Relaxed point defects in GaGeS (R-3m)

Each is one defect in a periodic cell, named by the atoms that it adds and removes. Nearby atoms may have rearranged, and its site needn't be the most stable one. Unless it was free, the lattice is the bulk crystal's, which may come from another functional.

Ga in place of one S atom (Ga17Ge16S15, charge -2, atomic moments summing to 0.5 μB), relaxed in r2SCAN+rVV10:
48
Lattice="1.8826 -9.7825 0 -9.4132 -3.2608 0 0 -4.3478 -10.8158" pbc="T T T"
Ge -7.556 -13.063 -10.385
Ge -3.769 -13.04 -10.419
Ge -5.672 -9.791 -10.361
Ge -1.89 -9.796 -10.421
Ge -3.775 -6.523 -10.376
Ge -0.038 -13.043 -10.25
Ge -5.636 -16.285 -10.245
Ge -0.014 -6.564 -10.238
Ga -7.537 -13.093 -7.956
Ga -3.803 -13.068 -8.001
Ga -1.913 -9.81 -8.002
Ga -5.654 -9.828 -7.932
Ga -3.771 -6.569 -7.949
Ga 0.026 -13.105 -7.76
Ga -7.602 -6.588 -7.752
Ga -0.014 -6.514 -7.742
S -5.624 -14.078 -6.998
S -7.471 -10.989 -6.975
S -3.759 -10.916 -7.013
S -0.064 -10.802 -6.998
S -5.564 -7.679 -6.974
S -1.951 -7.728 -6.996
S -3.897 -4.395 -7.008
Ga -0.019 -4.399 -6.627
S -3.805 -13.025 -3.86
S -5.659 -9.77 -3.857
S -1.863 -9.775 -3.874
S -7.538 -6.467 -3.872
S -3.791 -6.489 -3.886
S 0.013 -6.501 -3.904
S -1.903 -3.226 -3.855
S -7.535 -13.035 -3.848
Ga -3.756 -10.849 -2.894
Ga -5.663 -7.586 -2.905
Ga -1.879 -7.589 -2.93
Ga -3.796 -4.323 -2.897
Ga 0 -4.33 -2.92
Ga -7.532 -10.872 -2.844
Ga 0.009 -10.842 -2.831
Ga -7.55 -4.316 -2.812
Ge -3.792 -10.883 -0.481
Ge -5.675 -7.611 -0.486
Ge -1.862 -7.627 -0.511
Ge -3.793 -4.354 -0.48
Ge -0.009 -4.326 -0.499
Ge -7.548 -10.916 -0.416
Ge -7.582 -4.327 -0.381
Ge -1.862 -1.08 -0.402

Ga in place of one S atom (Ga17Ge16S15, charge -4, atomic moments summing to 0.6 μB), loosely relaxed in r2SCAN+rVV10:
48
Lattice="1.8826 -9.7825 0 -9.4132 -3.2608 0 0 -4.3478 -10.8158" pbc="T T T"
Ge -7.699 -12.975 -10.548
Ge -1.768 -9.72 -10.543
Ge -3.782 -13.039 -10.35
Ge -5.661 -9.786 -10.33
Ge -0.016 -6.73 -10.304
Ge -3.778 -6.522 -10.339
Ge -5.658 -16.301 -10.122
Ge -0.023 -13.059 -10.143
Ga -7.594 -12.991 -8.088
Ga -1.861 -9.751 -8.095
Ga -3.821 -13.067 -7.954
Ga -5.633 -9.821 -7.917
Ga -3.786 -6.564 -7.917
Ga -0.028 -6.403 -7.808
Ga 0.092 -13.127 -7.66
Ga -7.684 -6.611 -7.649
S -5.714 -14.024 -7.051
S -7.469 -10.941 -6.995
S -3.711 -10.887 -7.038
S -0.041 -10.75 -7.036
S -1.951 -7.705 -7.002
S -3.922 -4.397 -6.959
S -5.566 -7.688 -6.933
Ga -0.028 -4.426 -6.377
S 0.047 -6.955 -3.901
S -7.164 -6.285 -3.923
S -2.21 -3.045 -3.912
S -7.514 -13.175 -3.763
S -3.866 -12.969 -3.802
S -1.957 -9.782 -3.793
S -3.642 -6.476 -3.802
Ga 0.047 -4.392 -3.839
S -5.697 -9.766 -3.75
Ga -5.549 -7.525 -2.864
Ga -3.836 -4.261 -2.868
Ga -7.537 -11.028 -2.759
Ga -3.801 -10.85 -2.814
Ga -0.072 -10.856 -2.763
Ga -1.825 -7.662 -2.811
Ga -7.498 -4.356 -2.73
Ge -0.035 -4.284 -1.054
Ge -5.673 -7.613 -0.458
Ge -3.786 -4.355 -0.46
Ge -3.823 -10.893 -0.402
Ge -1.854 -7.637 -0.411
Ge -7.541 -10.918 -0.336
Ge -7.609 -4.333 -0.311
Ge -1.844 -1.081 -0.34

Ge in place of one Ga atom (Ga15Ge17S16, charge -1), relaxed in r2SCAN+rVV10:
48
Lattice="1.8826 -9.7825 0 -9.4132 -3.2608 0 0 -4.3478 -10.8158" pbc="T T T"
Ge -7.592 -13.008 -10.45
Ge -1.817 -9.738 -10.431
Ge -0.002 -6.587 -10.406
Ge -5.65 -16.299 -10.282
Ge 0.009 -13.052 -10.302
Ge -3.766 -13.037 -10.307
Ge -5.636 -9.783 -10.321
Ge -3.766 -6.522 -10.322
Ga -7.564 -13.043 -8.008
Ga -1.865 -9.777 -7.99
Ga -0.013 -6.581 -7.962
Ga -3.778 -13.063 -7.898
Ga -0.016 -13.069 -7.882
Ga -5.641 -9.808 -7.909
Ga -7.534 -6.544 -7.869
Ga -3.778 -6.545 -7.904
S -5.691 -14.126 -6.972
S -7.528 -10.901 -6.964
S -3.734 -10.878 -6.965
S 0 -10.874 -6.969
S -5.643 -7.645 -6.913
S -1.892 -7.635 -6.949
S -3.786 -4.379 -6.914
S -0.007 -4.407 -6.921
S 0.022 -6.898 -3.917
S -7.17 -6.298 -3.914
S -2.2 -3.044 -3.945
S -7.511 -13.133 -3.802
S -3.825 -12.95 -3.815
S -5.673 -9.746 -3.789
S -1.971 -9.745 -3.809
S -3.649 -6.463 -3.806
Ge 0.032 -4.333 -3.461
Ga -0.08 -10.822 -2.854
Ga -5.536 -7.529 -2.857
Ga -3.823 -4.262 -2.867
Ga -7.521 -10.969 -2.85
Ga -3.797 -10.831 -2.833
Ga -1.845 -7.631 -2.817
Ga -7.483 -4.319 -2.81
Ge -0.003 -4.327 -0.766
Ge -7.524 -10.882 -0.428
Ge -3.774 -10.863 -0.408
Ge -5.637 -7.604 -0.441
Ge -1.877 -7.609 -0.406
Ge -7.53 -4.336 -0.4
Ge -3.77 -4.34 -0.446
Ge -1.888 -1.081 -0.432

Ge in place of one Ga atom (Ga15Ge17S16, charge -3), loosely relaxed in r2SCAN+rVV10:
48
Lattice="1.8826 -9.7825 0 -9.4132 -3.2608 0 0 -4.3478 -10.8158" pbc="T T T"
Ge -7.595 -12.992 -10.389
Ge -1.879 -9.762 -10.377
Ge -3.77 -6.491 -10.383
Ge -5.687 -16.295 -10.324
Ge -3.797 -13.017 -10.323
Ge -0.011 -13.038 -10.313
Ge -5.667 -9.749 -10.34
Ge -0.041 -6.548 -10.239
Ga -7.563 -13.03 -7.964
Ga -3.788 -6.525 -7.966
Ga -3.812 -13.039 -7.915
Ga -0.023 -13.049 -7.888
Ga -5.67 -9.803 -7.924
Ga -1.916 -9.769 -7.947
Ga -7.563 -6.536 -7.904
Ga -0.017 -6.522 -7.842
S -5.69 -14.136 -6.954
S -0.02 -10.851 -6.956
S -5.654 -7.628 -6.952
S -3.819 -4.366 -6.955
S -7.528 -10.887 -6.908
S -3.793 -10.881 -6.924
S -1.931 -7.609 -6.926
S -0.011 -4.33 -6.853
S -6.987 -6.192 -4.064
S -2.298 -3.154 -4.082
S -7.421 -12.965 -3.895
S -0.044 -6.763 -3.895
S -5.737 -9.694 -3.759
S -2.035 -9.738 -3.806
S -3.665 -6.471 -3.759
S -3.844 -12.902 -3.741
Ge 0.115 -3.864 -3.194
Ga -7.62 -10.874 -2.893
Ga -3.787 -10.747 -2.864
Ga -1.835 -7.697 -2.879
Ga -5.556 -7.505 -2.879
Ga -7.545 -4.325 -2.856
Ga -3.834 -4.261 -2.91
Ga -1.031 -1.672 -2.687
Ge -0.045 -4.287 -0.595
Ge -7.561 -10.843 -0.453
Ge -5.674 -7.575 -0.454
Ge -3.784 -4.327 -0.476
Ge -1.867 -1.064 -0.467
Ge -3.81 -10.843 -0.435
Ge -1.898 -7.608 -0.444
Ge -7.599 -4.353 -0.415

Ge in place of one Ga atom (Ga15Ge17S16, charge -5), loosely relaxed in r2SCAN+rVV10:
48
Lattice="1.8826 -9.7825 0 -9.4132 -3.2608 0 0 -4.3478 -10.8158" pbc="T T T"
Ge -7.553 -13.005 -10.357
Ge 0.002 -13.036 -10.357
Ge -1.825 -9.719 -10.391
Ge -3.711 -6.463 -10.392
Ge -3.751 -13.009 -10.302
Ge -5.611 -9.752 -10.325
Ge -5.653 -16.284 -10.247
Ge -0.018 -6.56 -10.235
Ga -1.807 -9.778 -7.956
Ga -3.758 -6.524 -7.953
Ga -0.76 -6.08 -8.009
Ga -1.922 -3.965 -8.022
Ga -7.566 -12.96 -7.93
Ga -3.832 -13.024 -7.899
Ga -5.661 -9.855 -7.908
Ga -7.543 -6.533 -7.826
S 0.02 -10.813 -7.068
S -5.664 -14.114 -6.974
S -3.706 -10.869 -6.98
S -5.626 -7.66 -7.003
S -7.413 -10.904 -6.95
S -2.036 -7.716 -6.865
S -3.991 -4.41 -6.894
S 0.183 -4.179 -6.651
S -2.45 -3.033 -4.227
S -7.38 -13.02 -3.865
S -0.03 -6.912 -3.945
S -7.035 -6.213 -3.893
S -5.752 -9.694 -3.752
S -2.093 -9.706 -3.814
S -3.669 -6.424 -3.759
S -3.871 -12.869 -3.717
Ge 0.112 -3.851 -3.209
Ga -7.627 -10.924 -2.87
Ga -1.843 -7.686 -2.87
Ga -3.807 -4.182 -2.925
Ga -3.809 -10.717 -2.833
Ga -5.504 -7.517 -2.846
Ga -7.507 -4.277 -2.767
Ga -1.106 -1.728 -2.798
Ge 0.039 -4.282 -0.617
Ge -1.815 -1.06 -0.58
Ge -1.88 -7.571 -0.457
Ge -3.75 -4.305 -0.494
Ge -7.514 -10.852 -0.441
Ge -3.792 -10.84 -0.414
Ge -5.637 -7.586 -0.441
Ge -7.565 -4.34 -0.345

Ge in place of one Ga atom (Ga15Ge17S16, charge -2, atomic moments summing to 0.5 μB), loosely relaxed in r2SCAN+rVV10:
48
Lattice="1.8826 -9.7825 0 -9.4132 -3.2608 0 0 -4.3478 -10.8158" pbc="T T T"
Ge -7.568 -13.018 -10.406
Ge -1.827 -9.739 -10.401
Ge -5.645 -16.316 -10.315
Ge 0.019 -13.058 -10.321
Ge -3.75 -13.027 -10.306
Ge -5.645 -9.788 -10.327
Ge -0.009 -6.573 -10.315
Ge -3.754 -6.521 -10.34
Ga -7.531 -13.048 -7.981
Ga -1.898 -9.77 -7.972
Ga -3.774 -13.07 -7.898
Ga 0.01 -13.072 -7.899
Ga -5.636 -9.822 -7.915
Ga -3.764 -6.559 -7.927
Ga -7.538 -6.541 -7.894
Ga -0.006 -6.53 -7.897
S -0.007 -10.866 -7.001
S -5.66 -14.143 -6.941
S -7.522 -10.897 -6.943
S -3.753 -10.903 -6.926
S -5.637 -7.65 -6.945
S -1.886 -7.626 -6.923
S -3.774 -4.394 -6.948
S 0.009 -4.353 -6.865
S -2.415 -3.018 -4.066
S -7.01 -6.306 -3.995
S -7.556 -13.064 -3.833
S -3.927 -12.951 -3.751
S -5.658 -9.74 -3.771
S -1.946 -9.695 -3.77
S 0.03 -6.657 -3.846
S -3.624 -6.444 -3.772
Ge 0.05 -3.782 -3.223
Ga -7.574 -10.895 -2.882
Ga -0.041 -10.904 -2.89
Ga -5.493 -7.535 -2.862
Ga -3.885 -4.24 -2.883
Ga -3.776 -10.816 -2.842
Ga -1.775 -7.566 -2.832
Ga -7.616 -4.415 -2.834
Ge 0.014 -4.306 -0.651
Ge -7.518 -10.875 -0.451
Ge -3.774 -4.346 -0.457
Ge -1.865 -1.096 -0.457
Ge -3.768 -10.852 -0.415
Ge -5.631 -7.611 -0.447
Ge -1.861 -7.599 -0.419
Ge -7.556 -4.368 -0.416

Ge in place of one S atom (Ga16Ge17S15, charge -2), relaxed in r2SCAN+rVV10:
48
Lattice="1.8826 -9.7825 0 -9.4132 -3.2608 0 0 -4.3478 -10.8158" pbc="T T T"
Ge -7.551 -13.042 -10.392
Ge -3.761 -13.036 -10.393
Ge -5.661 -9.781 -10.364
Ge -1.872 -9.782 -10.423
Ge -3.763 -6.512 -10.373
Ge -5.636 -16.281 -10.266
Ge -0.007 -13.034 -10.26
Ge 0.003 -6.559 -10.303
Ga -7.538 -13.055 -7.961
Ga -3.789 -13.083 -7.975
Ga -1.873 -9.782 -7.999
Ga -5.641 -9.816 -7.94
Ga -3.774 -6.561 -7.948
Ga 0.121 -13.141 -7.797
Ga -7.674 -6.619 -7.798
Ga -0.004 -6.399 -7.84
S -5.646 -14.095 -7.008
S -7.487 -10.932 -7.002
S -3.735 -10.904 -7.031
S -0.031 -10.822 -7.009
S -5.59 -7.664 -6.992
S -1.912 -7.672 -7.021
S -3.839 -4.385 -7.012
Ge -0.003 -4.402 -6.454
S -7.515 -13.025 -3.857
S -3.776 -12.996 -3.871
S -5.651 -9.751 -3.855
S -1.867 -9.761 -3.878
S -7.491 -6.452 -3.858
S -3.754 -6.48 -3.872
S 0.018 -6.521 -3.898
S -1.915 -3.197 -3.835
Ga 0.014 -4.325 -2.978
Ga -7.525 -10.866 -2.852
Ga -3.754 -10.829 -2.89
Ga -5.628 -7.569 -2.892
Ga -1.859 -7.591 -2.902
Ga -3.784 -4.309 -2.885
Ga 0.011 -10.817 -2.843
Ga -7.513 -4.3 -2.837
Ge -3.782 -10.873 -0.474
Ge -5.657 -7.604 -0.479
Ge -1.852 -7.626 -0.482
Ge -3.781 -4.343 -0.473
Ge 0.001 -4.327 -0.545
Ge -7.531 -10.894 -0.428
Ge -7.559 -4.315 -0.415
Ge -1.859 -1.065 -0.423

Ge in place of one S atom (Ga16Ge17S15, charge -4), relaxed in r2SCAN+rVV10:
48
Lattice="1.8826 -9.7825 0 -9.4132 -3.2608 0 0 -4.3478 -10.8158" pbc="T T T"
Ge -3.881 -12.97 -10.512
Ge -7.456 -12.984 -10.445
Ge -5.665 -9.888 -10.402
Ge -1.87 -9.788 -10.376
Ge -0.006 -6.563 -10.264
Ge -3.779 -6.512 -10.302
Ge -5.636 -16.291 -10.184
Ge -0.037 -13.004 -10.191
Ga -3.827 -13.056 -8.077
Ga -7.537 -13.028 -8.007
Ga -5.661 -9.838 -7.965
Ga -1.869 -9.813 -7.969
Ga -3.788 -6.563 -7.889
Ga 0.097 -13.138 -7.751
Ga -0.033 -6.403 -7.818
Ga -7.716 -6.615 -7.732
S -5.649 -14.065 -7.017
S -7.513 -10.925 -6.992
S -3.744 -10.917 -7.029
S -0.016 -10.815 -6.976
S -1.928 -7.706 -6.983
S -3.901 -4.362 -7.035
S -5.602 -7.686 -6.929
Ge -0.052 -4.425 -6.393
S -3.194 -6.166 -4.058
S -7.83 -6.248 -3.953
S -5.636 -10.268 -3.949
S -3.735 -13.149 -3.783
S -7.617 -13.013 -3.755
S -1.914 -9.741 -3.763
S 0.194 -6.491 -3.792
Ga -5.495 -7.6 -3.719
S -1.956 -3.094 -3.741
Ga -1.743 -7.489 -2.892
Ga -0.016 -4.246 -2.934
Ga -3.778 -10.982 -2.847
Ga -0.034 -10.782 -2.751
Ga -7.593 -4.312 -2.785
Ga -3.701 -4.344 -2.816
Ga -7.45 -10.915 -2.75
Ge -5.693 -7.567 -0.897
Ge -1.87 -7.626 -0.472
Ge 0 -4.336 -0.505
Ge -3.791 -10.878 -0.43
Ge -7.555 -4.315 -0.361
Ge -3.791 -4.347 -0.411
Ge -7.534 -10.887 -0.343
Ge -1.874 -1.043 -0.339

S in place of one Ga atom (Ga15Ge16S17, charge -1), loosely relaxed in r2SCAN+rVV10:
48
Lattice="1.8826 -9.7825 0 -9.4132 -3.2608 0 0 -4.3478 -10.8158" pbc="T T T"
Ge -1.799 -9.714 -10.517
Ge 0.006 -13.104 -10.383
Ge -5.617 -9.807 -10.374
Ge -3.771 -6.573 -10.379
Ge -5.615 -16.217 -10.331
Ge -7.444 -13.154 -10.315
Ge -3.644 -12.999 -10.344
Ge 0.013 -6.388 -10.194
Ga -1.848 -9.76 -8.059
Ga -5.618 -9.811 -7.956
Ga -3.783 -6.567 -7.963
Ga -7.492 -13.081 -7.908
Ga -3.724 -13.062 -7.931
Ga 0.007 -13.084 -7.942
Ga -7.539 -6.507 -7.912
Ga -0.012 -6.486 -7.791
S -7.491 -10.901 -6.969
S -3.697 -10.861 -7.017
S -0.005 -10.876 -7.027
S -5.663 -7.645 -6.965
S -1.91 -7.647 -6.964
S -3.757 -4.415 -6.973
S -5.604 -14.128 -6.912
S 0.013 -4.3 -6.867
S -2.37 -3.088 -4.201
S -0.036 -6.831 -4.091
S -3.811 -6.527 -3.855
S -7.583 -13.164 -3.836
S -3.935 -13.018 -3.837
S -5.717 -9.802 -3.835
S -1.997 -9.791 -3.84
S -7.469 -6.487 -3.549
Ga -0.103 -11.019 -2.968
Ga -7.688 -10.93 -2.979
Ga -1.832 -7.624 -2.991
Ga -3.834 -4.276 -3.003
Ga -3.82 -10.871 -2.895
Ga -5.538 -7.696 -2.804
Ga -7.603 -4.257 -2.768
S 0.229 -3.865 -2.551
Ge -1.799 -7.571 -0.553
Ge -3.77 -4.365 -0.57
Ge -7.544 -10.931 -0.535
Ge -3.727 -10.82 -0.469
Ge -1.89 -1.152 -0.511
Ge -5.592 -7.663 -0.402
Ge -7.507 -4.283 -0.363
Ge 0.207 -4.2 -0.281

S in place of one Ga atom (Ga15Ge16S17, charge -3), relaxed in r2SCAN+rVV10:
48
Lattice="1.8826 -9.7825 0 -9.4132 -3.2608 0 0 -4.3478 -10.8158" pbc="T T T"
Ge -5.652 -16.318 -10.368
Ge -7.478 -13.042 -10.432
Ge -3.758 -13.004 -10.415
Ge -0.005 -13.038 -10.355
Ge -5.604 -9.776 -10.405
Ge -3.761 -6.532 -10.376
Ge -1.95 -9.786 -10.277
Ge 0.002 -6.401 -10.101
Ga -7.496 -13.056 -8.016
Ga -3.791 -13.043 -7.988
Ga -5.606 -9.832 -7.978
Ga -3.777 -6.571 -7.969
Ga -0.003 -13.064 -7.92
Ga -1.949 -9.799 -7.875
Ga -7.559 -6.558 -7.932
Ga 0.005 -6.478 -7.724
S -5.649 -14.144 -6.991
S -7.471 -10.915 -6.958
S 0.009 -10.842 -7.027
S -5.648 -7.669 -6.993
S -3.81 -4.39 -7.019
S -3.787 -10.923 -6.884
S -1.922 -7.622 -6.899
S -0.011 -4.294 -6.812
S -2.499 -2.887 -4.355
S -7.103 -6.3 -4.181
S 0.057 -6.818 -4.007
S -7.477 -13.254 -3.784
S -5.718 -9.793 -3.796
S -2.013 -9.708 -3.774
S -3.658 -6.463 -3.838
S -3.865 -12.945 -3.75
Ga -7.621 -11.002 -2.955
Ga -1.791 -7.611 -2.967
Ga -5.63 -7.511 -3.027
Ga -3.72 -4.229 -3.043
Ga -3.774 -10.776 -2.893
Ga -7.46 -4.477 -2.907
Ga -1.357 -1.834 -2.722
S -0.331 -3.898 -2.285
Ge -5.631 -7.576 -0.587
Ge -3.735 -4.324 -0.576
Ge -7.54 -10.891 -0.514
Ge -3.772 -10.856 -0.461
Ge -1.852 -7.561 -0.511
Ge -7.547 -4.388 -0.452
Ge -1.858 -1.097 -0.444
Ge -0.04 -4.24 -0.138

S in place of one Ga atom (Ga15Ge16S17, charge -5), loosely relaxed in r2SCAN+rVV10:
48
Lattice="1.8826 -9.7825 0 -9.4132 -3.2608 0 0 -4.3478 -10.8158" pbc="T T T"
Ge -3.698 -6.547 -10.487
Ge -7.633 -12.996 -10.389
Ge -3.769 -13.037 -10.356
Ge -5.599 -9.81 -10.374
Ge -1.727 -9.749 -10.443
Ge 0.03 -6.715 -10.38
Ge -5.634 -16.339 -10.31
Ge 0.063 -13.072 -9.917
Ga -3.785 -6.567 -8.081
Ga -3.916 -13.185 -7.964
Ga -7.577 -13.059 -7.995
Ga -5.578 -9.876 -7.964
Ga -1.835 -9.668 -8.017
Ga 0.156 -6.559 -7.966
Ga -7.453 -6.69 -7.891
Ga 0.022 -13.057 -7.113
S -5.783 -14.251 -6.986
S -7.375 -10.962 -6.984
S -3.71 -10.959 -7.025
S -5.499 -7.754 -7.015
S -1.889 -7.495 -7.05
S -4.211 -4.657 -6.973
S -0.03 -10.36 -6.829
S -8.935 -7.94 -6.745
S -2.844 -3.242 -4.538
S -7.191 -6.327 -3.954
S -0.944 -2.859 -3.907
S -3.888 -12.968 -3.78
S -7.375 -12.868 -3.754
S -5.62 -9.703 -3.776
S 0.037 -6.69 -3.782
S -3.65 -6.628 -3.756
S -1.817 -9.814 -3.719
Ga -5.618 -7.512 -2.869
Ga -3.87 -4.417 -2.937
Ga -3.746 -10.832 -2.849
Ga 0.242 -10.775 -2.794
Ga -7.499 -4.38 -2.839
Ga -7.53 -10.78 -2.749
Ga -1.714 -7.657 -2.738
Ge 0.043 -4.372 -0.934
Ge -5.674 -7.646 -0.469
Ge -3.703 -4.411 -0.527
Ge -3.767 -10.879 -0.447
Ge -7.542 -4.393 -0.417
Ge -1.771 -0.995 -0.356
Ge -7.572 -10.889 -0.321
Ge -1.758 -7.68 -0.304

S in place of one Ga atom (Ga15Ge16S17, charge -4, atomic moments summing to 0.7 μB), loosely relaxed in r2SCAN+rVV10:
48
Lattice="1.8826 -9.7825 0 -9.4132 -3.2608 0 0 -4.3478 -10.8158" pbc="T T T"
Ge -1.727 -9.72 -10.499
Ge -3.686 -6.547 -10.469
Ge -5.542 -9.754 -10.432
Ge -5.618 -16.326 -10.294
Ge -7.555 -12.966 -10.31
Ge -3.763 -13.028 -10.345
Ge 0.058 -6.673 -10.34
Ge 0.06 -12.961 -9.983
Ga -1.822 -9.708 -8.06
Ga -3.783 -6.63 -8.056
Ga -5.563 -9.829 -8.007
Ga -3.868 -13.147 -7.948
Ga -7.49 -13.015 -7.931
Ga -7.465 -6.611 -7.873
Ga 0.114 -6.505 -7.935
Ga -0.005 -13.007 -7.45
S -7.39 -10.868 -6.966
S -3.701 -10.936 -7.034
S -5.548 -7.727 -6.976
S -1.866 -7.563 -7.029
S -4.04 -4.594 -7.033
S -5.693 -14.21 -6.904
S 0.023 -10.529 -6.895
S 0.248 -4.466 -6.812
S -2.525 -3.555 -4.727
S -7.218 -6.363 -3.969
S -3.916 -12.967 -3.835
S -5.669 -9.762 -3.759
S -3.688 -6.748 -3.789
S 0.013 -6.671 -3.782
S -7.46 -12.952 -3.743
S -1.851 -9.877 -3.726
S -1.21 -3.037 -3.208
Ga -3.87 -4.462 -3.127
Ga -5.669 -7.562 -2.871
Ga -7.521 -4.418 -2.856
Ga -3.796 -10.876 -2.834
Ga -7.579 -10.827 -2.766
Ga -1.737 -7.681 -2.789
Ga 0.122 -10.691 -2.669
Ge 0.131 -4.352 -0.849
Ge -3.663 -4.358 -0.662
Ge -5.647 -7.61 -0.468
Ge -3.751 -10.87 -0.429
Ge -7.523 -4.37 -0.424
Ge -7.523 -10.838 -0.32
Ge -1.791 -7.648 -0.347
Ge -1.761 -0.947 -0.248

S in place of one Ge atom (Ga16Ge15S17, charge +2), relaxed in r2SCAN+rVV10:
48
Lattice="1.8826 -9.7825 0 -9.4132 -3.2608 0 0 -4.3478 -10.8158" pbc="T T T"
Ge -7.501 -13.07 -10.354
Ge -1.897 -9.816 -10.358
Ge 0.013 -6.521 -10.36
Ge -5.672 -16.304 -10.35
Ge 0.011 -13.089 -10.337
Ge -3.794 -13.047 -10.338
Ge -5.609 -9.779 -10.332
Ge -3.78 -6.519 -10.335
Ga -7.561 -13.059 -7.889
Ga -3.775 -13.073 -7.915
Ga -0.018 -13.101 -7.914
Ga -5.642 -9.799 -7.906
Ga -1.843 -9.797 -7.888
Ga -7.541 -6.567 -7.928
Ga -0.007 -6.607 -7.892
Ga -3.779 -6.549 -7.906
S -5.677 -14.164 -6.984
S -3.736 -10.883 -6.982
S -0.007 -4.424 -6.986
S -7.524 -10.905 -6.94
S 0.01 -10.92 -6.947
S -5.657 -7.635 -6.943
S -1.885 -7.649 -6.932
S -3.779 -4.38 -6.943
S -7.525 -13.017 -3.88
S -3.758 -13.033 -3.896
S -5.636 -9.772 -3.882
S -1.873 -9.765 -3.885
S -3.776 -6.516 -3.883
S -7.551 -6.517 -3.81
S -0.003 -6.491 -3.811
S -1.864 -3.255 -3.808
Ga 0.002 -4.34 -3.002
Ga -7.49 -10.859 -2.909
Ga -3.747 -10.865 -2.904
Ga 0.01 -10.818 -2.906
Ga -5.625 -7.626 -2.907
Ga -1.913 -7.613 -2.901
Ga -3.794 -4.359 -2.911
Ga -7.519 -4.299 -2.909
Ge -7.566 -10.884 -0.495
Ge -3.777 -10.873 -0.474
Ge -1.87 -7.653 -0.483
Ge -5.658 -7.577 -0.49
Ge -7.495 -4.361 -0.49
S 0.008 -4.364 -0.493
Ge -3.747 -4.317 -0.494
Ge -1.9 -1.127 -0.491

S in place of one Ge atom (Ga16Ge15S17, charge -2), loosely relaxed in r2SCAN+rVV10:
48
Lattice="1.8826 -9.7825 0 -9.4132 -3.2608 0 0 -4.3478 -10.8158" pbc="T T T"
Ge -3.769 -6.524 -10.363
Ge -5.755 -16.344 -10.32
Ge 0.028 -13.096 -10.331
Ge -3.796 -12.948 -10.349
Ge -7.941 -12.809 -10.297
Ge -5.6 -9.782 -10.33
Ge -1.522 -9.459 -10.303
Ge -0.114 -7.004 -10.31
Ga -7.352 -13.119 -7.949
Ga -3.758 -13.069 -7.906
Ga 0.034 -13.047 -7.885
Ga -5.615 -9.861 -7.9
Ga -1.834 -9.795 -7.878
Ga -3.712 -6.575 -7.937
Ga 0.032 -6.607 -7.857
Ga -7.491 -6.54 -7.868
S -5.596 -7.663 -6.969
S -3.743 -4.391 -6.98
S -7.442 -10.904 -6.86
S -3.741 -10.93 -6.895
S 0.054 -10.916 -6.909
S -5.502 -14.219 -6.82
S -1.906 -7.629 -6.839
S 0.038 -4.351 -6.823
S -2.131 -3.098 -4.167
S 0.008 -6.705 -4.084
S -7.331 -6.4 -4.076
S -7.525 -13.046 -3.775
S -5.656 -9.756 -3.798
S -3.749 -6.496 -3.771
Ga -0.017 -4.309 -3.76
S -3.815 -13.019 -3.734
S -1.926 -9.728 -3.736
Ga -0.016 -10.907 -2.872
Ga -3.712 -4.289 -2.862
Ga -7.56 -10.829 -2.826
Ga -3.793 -10.846 -2.794
Ga -5.681 -7.572 -2.819
Ga -1.827 -7.524 -2.806
Ga -7.557 -4.406 -2.796
S -0.231 -4.211 -1.578
Ge -3.799 -10.862 -0.373
Ge -7.578 -10.712 -0.374
Ge -5.814 -7.643 -0.381
Ge -3.645 -4.376 -0.427
Ge -1.806 -1.178 -0.437
Ge -1.789 -7.422 -0.343
Ge -7.655 -4.525 -0.334

S in place of one Ge atom (Ga16Ge15S17, charge -4), loosely relaxed in r2SCAN+rVV10:
48
Lattice="1.8826 -9.7825 0 -9.4132 -3.2608 0 0 -4.3478 -10.8158" pbc="T T T"
Ge -1.617 -9.657 -10.481
Ge -3.75 -6.531 -10.361
Ge -5.755 -16.361 -10.292
Ge 0.037 -13.116 -10.341
Ge -3.83 -13.031 -10.326
Ge -7.967 -12.81 -10.35
Ge -5.62 -9.79 -10.318
Ge -0.056 -7.086 -10.298
Ga -7.313 -13.054 -7.986
Ga -1.748 -9.722 -7.994
Ga -3.714 -13.066 -7.902
Ga 0.07 -12.972 -7.905
Ga -5.597 -9.848 -7.902
Ga -3.713 -6.568 -7.945
Ga -7.494 -6.475 -7.855
Ga 0.079 -6.431 -7.917
S -3.652 -10.881 -6.984
S -5.599 -7.644 -6.967
S -3.698 -4.378 -6.986
S -7.387 -10.885 -6.85
S 0.048 -10.832 -6.937
S -1.899 -7.624 -6.905
S -5.457 -14.168 -6.795
S 0.038 -4.121 -6.748
S 0.03 -7.066 -4.081
S -2.364 -2.966 -4.125
S -7.138 -6.303 -3.942
Ga -0.062 -4.387 -3.905
S -7.523 -13.176 -3.731
S -3.884 -12.991 -3.701
S -5.675 -9.76 -3.729
S -2.009 -9.732 -3.715
S -3.674 -6.476 -3.748
Ga -3.758 -4.25 -2.856
Ga -7.582 -10.96 -2.808
Ga -3.807 -10.852 -2.775
Ga -0.114 -10.9 -2.825
Ga -5.601 -7.535 -2.782
Ga -1.786 -7.542 -2.789
Ga -7.534 -4.41 -2.717
S -0.425 -4.609 -1.608
Ge -3.826 -10.912 -0.361
Ge -7.568 -10.734 -0.38
Ge -5.81 -7.652 -0.358
Ge -1.865 -7.596 -0.374
Ge -3.706 -4.383 -0.436
Ge -1.76 -1.203 -0.398
Ge -7.678 -4.513 -0.286
